Relaxed crystal structures

Hg3ZnTe4 (I-42m), relaxed in r2SCANh:
{"group": "I-42m", "cell": {"a": 6.439, "c": 12.858}, "sites": [["Hg", "2a", 0, 0, 0], ["Hg", "4d", 0, 0.5, 0.25], ["Zn", "2b", 0, 0, 0.5], ["Te", "8i", 0.2378, 0.2378, 0.3802]]}

ZnBe3Te4 (R3m), relaxed in r2SCAN+rVV10:
{"group": "R3m", "cell": {"a": 4.064, "c": 39.955}, "sites": [["Zn", "3a", 0, 0, 0], ["Be", "3a", 0, 0, 0.2466], ["Be", "3a", 0, 0, 0.4992], ["Be", "3a", 0, 0, 0.7516], ["Te", "3a", 0, 0, 0.0653], ["Te", "3a", 0, 0, 0.3074], ["Te", "3a", 0, 0, 0.5603], ["Te", "3a", 0, 0, 0.8127]]}
